Relaxed crystal structures

MgCoIO6 (P312), relaxed in r2SCAN:
{"group": "P312", "cell": {"a": 4.905, "c": 4.545}, "sites": [["Mg", "1a", 0, 0, 0], ["Co", "1d", "1/3", "2/3", 0.5], ["I", "1f", "2/3", "1/3", 0.5], ["O", "6l", 0.3565, 0.0005, 0.7282]]}

CoO (Fm-3m), relaxed in r2SCANh:
{"group": "Fm-3m", "cell": {"a": 4.234}, "sites": [["Co", "4a", 0, 0, 0], ["O", "4b", 0.5, 0.5, 0.5]]}

Co2IO6 (P312), relaxed in r2SCAN:
{"group": "P312", "cell": {"a": 4.913, "c": 4.46}, "sites": [["Co", "1a", 0, 0, 0], ["Co", "1d", "1/3", "2/3", 0.5], ["I", "1f", "2/3", "1/3", 0.5], ["O", "6l", 0.3532, -0.0017, 0.7319]]}

Co2IO6 (R3), relaxed in r2SCAN:
{"group": "R3", "cell": {"a": 4.96, "c": 13.888}, "sites": [["Co", "3a", 0, 0, 0.853], ["Co", "3a", 0, 0, 0.6613], ["I", "3a", 0, 0, 0.3364], ["O", "9b", 0.3092, 0.982, 0.2571], ["O", "9b", 0.0449, 0.6981, 0.4081]]}

Mg2Co3O6 (C2/m), relaxed in r2SCAN:
{"group": "C2/m", "cell": {"a": 5.031, "b": 8.823, "c": 4.891, "beta": 109.73}, "sites": [["Co", "4g", 0, 0.169, 0], ["Co", "2c", 0, 0, 0.5], ["Mg", "4h", 0, 0.6566, 0.5], ["O", "4i", 0.222, 0, 0.2447], ["O", "8j", 0.2629, 0.3161, 0.2401]]}

Co2IO6 (P-31c), relaxed in r2SCAN:
{"group": "P-31c", "cell": {"a": 4.916, "c": 8.901}, "sites": [["Co", "2b", 0, 0, 0], ["Co", "2c", "1/3", "2/3", 0.25], ["I", "2d", "2/3", "1/3", 0.25], ["O", "12i", 0.3532, 0.9987, 0.1339]]}

Co2IO6 (P42nm), relaxed in r2SCAN:
{"group": "P4_2nm", "cell": {"a": 4.496, "c": 8.987}, "sites": [["I", "2a", 0, 0, 0], ["Co", "2a", 0, 0, 0.3322], ["Co", "2a", 0, 0, 0.6656], ["O", "4c", 0.3026, 0.3026, 0.0039], ["O", "4c", 0.3097, 0.3097, 0.3294], ["O", "4c", 0.3011, 0.3011, 0.6608]]}
